Relaxed structures: Cmcm BaPdS2(110) on P-31m SrSb2O6(11-20)

3 cells of BaPdS2(110) on 2 of SrSb2O6(11-20), with [001] along [0001]; the film is strained by −3.4% and −4.6% in the plane and +3.0% along its normal. The learned potential PET-MAD placed the film on the substrate, for up to three pairs of terminations. DFT then relaxed up to 6 Å on each side of the interface, with the rest of the substrate held and the rest of the film rigid, and the same atoms of each slab alone.

The interface (24 Ba, 84 O, 24 Pd, 48 S, 28 Sb and 14 Sr atoms), relaxed in r2SCAN+rVV10:
222
Lattice="5.3474 0 0 0 18.3115 0 0 0 56" pbc="T T F"
O 1.588 1.703 7.465
O 1.588 7.448 7.462
O 1.588 10.859 7.465
O 1.588 16.604 7.462
O 1.15 4.577 8.047
O 1.15 13.732 8.047
Sb 2.303 3.039 8.529
Sb 2.304 6.115 8.527
Sr 0.118 9.154 8.478
Sb 2.303 12.195 8.529
Sb 2.304 15.27 8.527
Sr 0.118 18.309 8.478
O 3.579 4.576 8.793
O 3.579 13.732 8.793
O 3.697 1.841 9.455
O 3.698 7.312 9.454
O 3.697 10.996 9.455
O 3.698 16.468 9.454
O 1.461 2.849 10.289
O 1.457 6.308 10.284
O 1.461 12.005 10.289
O 1.457 15.464 10.284
O 1.571 -0.001 10.496
O 1.571 9.155 10.496
Sr 5.216 4.577 11.05
Sr 5.216 13.733 11.05
Sb 2.681 1.53 11.152
Sb 2.68 7.623 11.15
Sb 2.681 10.686 11.152
Sb 2.68 16.779 11.15
O 3.814 9.153 11.754
O 3.814 18.309 11.754
O 3.788 2.849 12.152
O 3.786 6.303 12.151
O 3.788 12.005 12.152
O 3.786 15.459 12.151
O 1.566 1.726 12.806
O 1.566 7.43 12.806
O 1.566 10.881 12.806
O 1.566 16.586 12.806
O 1.566 4.578 13.151
O 1.566 13.734 13.151
Sr 0 0 13.802
Sb 2.674 3.052 13.802
Sb 2.674 6.104 13.802
Sr 0 9.156 13.802
Sb 2.674 12.208 13.802
Sb 2.674 15.26 13.802
O 3.781 4.578 14.452
O 3.781 13.734 14.452
O 3.781 1.726 14.798
O 3.781 7.43 14.798
O 3.781 10.881 14.798
O 3.781 16.586 14.798
O 1.566 2.852 15.448
O 1.566 6.303 15.448
O 1.566 12.008 15.448
O 1.566 15.459 15.448
O 1.566 0 15.794
O 1.566 9.156 15.794
Sb 2.674 1.526 16.445
Sr 0 4.578 16.445
Sb 2.674 7.63 16.445
Sb 2.674 10.682 16.445
Sr 0 13.734 16.445
Sb 2.674 16.786 16.445
O 3.781 0 17.095
O 3.781 9.156 17.095
O 3.781 2.852 17.441
O 3.781 6.303 17.441
O 3.781 12.008 17.441
O 3.781 15.459 17.441
O 1.566 1.726 18.091
O 1.566 7.43 18.091
O 1.566 10.881 18.091
O 1.566 16.586 18.091
O 1.566 4.578 18.437
O 1.566 13.734 18.437
Sr 0 0 19.088
Sb 2.674 3.052 19.088
Sb 2.674 6.104 19.088
Sr 0 9.156 19.088
Sb 2.674 12.208 19.088
Sb 2.674 15.26 19.088
O 3.781 4.578 19.738
O 3.781 13.734 19.738
O 3.713 1.63 19.989
O 3.726 16.664 20.004
O 3.709 7.469 20.09
O 3.715 10.849 20.093
O 1.52 6.33 20.707
O 1.527 11.991 20.712
O 1.572 2.846 20.751
O 1.609 15.43 20.789
O 1.504 18.289 21.223
O 1.424 9.161 21.28
Sb 2.7 1.508 21.675
Sb 2.724 16.786 21.699
Sb 2.62 7.594 21.775
Sb 2.621 10.715 21.771
Sr 0.165 4.697 21.873
Sr 0.161 13.584 21.914
O 3.857 0.004 22.268
O 3.714 9.156 22.304
O 3.98 2.86 22.41
O 4.058 15.496 22.475
O 3.782 6.271 22.669
O 3.789 11.995 22.707
O 1.846 1.768 23.454
O 1.595 7.285 23.466
O 1.572 11.074 23.452
O 1.901 16.533 23.498
O 1.845 4.462 23.985
Sr 5.338 9.195 23.961
O 1.852 13.884 24.085
Sb 3.215 3.09 24.168
Sb 3.278 15.216 24.221
Sr 0.1 18.299 24.175
Sb 2.98 6.177 24.544
Sb 2.938 12.141 24.57
O 4.276 4.628 24.821
O 4.318 13.634 24.752
O 3.92 7.695 25.141
O 4.195 1.86 25.166
O 3.853 10.643 25.26
O 4.164 16.408 25.354
S 1.328 12.073 26.641
S 1.699 6.032 26.671
Ba 0.456 3.197 26.794
Ba 2.376 9.117 26.777
Ba 0.719 15.155 26.758
S 1.055 0.067 27.042
S 3.766 13.93 28.121
S 3.604 1.802 28.292
S 4.44 7.794 28.341
Pd 2.924 6 28.702
Pd 2.515 12.098 28.702
Pd 5.022 0.008 28.917
Pd 5.209 12.197 28.895
Pd 2.348 18.302 28.968
Pd 0.325 6.176 29.343
S 1.495 4.231 29.625
S 1.159 10.364 29.562
S 1.019 16.452 29.632
S 3.792 12.132 30.734
S 3.941 6.017 30.847
S 3.737 18.25 30.914
Ba 3.773 15.195 30.952
Ba 3.954 2.93 31.09
Ba 3.826 9.067 31.062
Ba 1.179 5.569 32.724
Ba 1.179 11.673 32.724
Ba 1.179 17.777 32.724
S 1.179 2.484 32.857
S 1.179 8.588 32.857
S 1.179 14.692 32.857
S 3.852 4.318 34.01
S 3.852 10.422 34.01
S 3.852 16.526 34.01
Pd 2.516 2.526 34.804
Pd 5.189 2.529 34.802
Pd 2.516 8.63 34.804
Pd 5.189 8.633 34.802
Pd 2.516 14.734 34.804
Pd 5.189 14.736 34.802
S 1.176 0.741 35.594
S 1.176 6.845 35.594
S 1.176 12.949 35.594
S 3.853 2.574 36.748
S 3.853 8.677 36.748
S 3.853 14.781 36.748
Ba 3.853 5.591 36.881
Ba 3.853 11.695 36.881
Ba 3.853 17.799 36.881
Ba 1.179 2.058 38.613
Ba 1.179 8.162 38.613
Ba 1.179 14.266 38.613
S 1.179 5.077 38.747
S 1.179 11.181 38.747
S 1.179 17.285 38.747
S 3.852 0.807 39.9
S 3.852 6.911 39.9
S 3.852 13.015 39.9
Pd 2.516 5.119 40.693
Pd 5.189 5.122 40.691
Pd 2.516 11.223 40.693
Pd 5.189 11.226 40.691
Pd 2.516 17.327 40.693
Pd 5.189 17.329 40.691
S 1.176 3.334 41.484
S 1.176 9.438 41.484
S 1.176 15.542 41.484
S 3.853 5.167 42.637
S 3.853 11.27 42.637
S 3.853 17.374 42.637
Ba 3.853 2.08 42.771
Ba 3.853 8.184 42.771
Ba 3.853 14.288 42.771
Ba 1.181 4.705 44.471
Ba 1.181 10.808 44.471
Ba 1.181 16.912 44.471
S 1.179 1.619 44.636
S 1.179 7.722 44.636
S 1.179 13.826 44.636
S 3.853 3.45 45.744
S 3.853 9.553 45.744
S 3.853 15.657 45.744
Pd 2.512 1.709 46.614
Pd 5.195 1.71 46.614
Pd 2.512 7.812 46.614
Pd 5.195 7.814 46.614
Pd 2.512 13.916 46.614
Pd 5.195 13.917 46.614
S 1.177 6.018 47.406
S 1.177 12.121 47.406
S 1.177 18.225 47.406
Ba 3.851 4.902 48.387
Ba 3.851 11.005 48.387
Ba 3.851 17.109 48.387
S 3.852 1.841 48.547
S 3.852 7.944 48.547
S 3.852 14.048 48.547

The strained slab of Cmcm BaPdS2(110) alone (24 Ba, 24 Pd and 48 S atoms), relaxed in r2SCAN+rVV10:
96
Lattice="5.3474 0 0 0 18.3115 0 0 0 35.84" pbc="T T F"
S 1.296 5.862 7.133
S 1.296 11.966 7.133
S 1.296 18.07 7.133
Ba 1.298 2.799 7.305
Ba 1.298 8.902 7.305
Ba 1.298 15.006 7.305
S 3.971 1.673 8.242
S 3.971 7.777 8.242
S 3.971 13.881 8.242
Pd 2.638 5.985 9.05
Pd 5.303 5.987 9.051
Pd 2.638 12.089 9.05
Pd 5.303 12.09 9.051
Pd 2.638 18.193 9.05
Pd 5.303 18.194 9.051
S 1.297 4.25 9.934
S 1.297 10.354 9.934
S 1.297 16.458 9.934
S 3.97 6.059 11.018
S 3.97 12.163 11.018
S 3.97 18.267 11.018
Ba 3.97 2.971 11.177
Ba 3.97 9.074 11.177
Ba 3.97 15.178 11.177
Ba 1.296 5.588 12.899
Ba 1.296 11.692 12.899
Ba 1.296 17.796 12.899
S 1.295 2.503 13.032
S 1.295 8.607 13.032
S 1.295 14.711 13.032
S 3.968 4.337 14.185
S 3.968 10.441 14.185
S 3.968 16.545 14.185
Pd 2.633 2.545 14.979
Pd 5.305 2.548 14.977
Pd 2.633 8.649 14.979
Pd 5.305 8.652 14.977
Pd 2.633 14.753 14.979
Pd 5.305 14.755 14.977
S 1.293 0.76 15.769
S 1.293 6.864 15.769
S 1.293 12.968 15.769
S 3.97 2.593 16.923
S 3.97 8.696 16.923
S 3.97 14.8 16.923
Ba 3.97 5.61 17.056
Ba 3.97 11.714 17.056
Ba 3.97 17.818 17.056
Ba 1.296 2.078 18.788
Ba 1.296 8.181 18.788
Ba 1.296 14.285 18.788
S 1.295 5.096 18.921
S 1.295 11.2 18.921
S 1.295 17.304 18.921
S 3.968 0.826 20.074
S 3.968 6.93 20.074
S 3.968 13.034 20.074
Pd 2.633 5.138 20.868
Pd 5.305 5.141 20.866
Pd 2.633 11.242 20.868
Pd 5.305 11.245 20.866
Pd 2.633 17.346 20.868
Pd 5.305 17.349 20.866
S 1.293 3.353 21.658
S 1.293 9.457 21.658
S 1.293 15.561 21.658
S 3.97 5.186 22.812
S 3.97 11.29 22.812
S 3.97 17.393 22.812
Ba 3.97 2.1 22.945
Ba 3.97 8.203 22.945
Ba 3.97 14.307 22.945
Ba 1.298 4.724 24.645
Ba 1.298 10.827 24.645
Ba 1.298 16.931 24.645
S 1.296 1.638 24.81
S 1.296 7.741 24.81
S 1.296 13.845 24.81
S 3.97 3.469 25.919
S 3.97 9.573 25.919
S 3.97 15.676 25.919
Pd 2.629 1.728 26.789
Pd 5.312 1.729 26.789
Pd 2.629 7.832 26.789
Pd 5.312 7.833 26.789
Pd 2.629 13.935 26.789
Pd 5.312 13.937 26.789
S 1.294 6.037 27.58
S 1.294 12.14 27.58
S 1.294 18.244 27.58
Ba 3.968 4.921 28.562
Ba 3.968 11.024 28.562
Ba 3.968 17.128 28.562
S 3.969 1.86 28.722
S 3.969 7.964 28.722
S 3.969 14.068 28.722
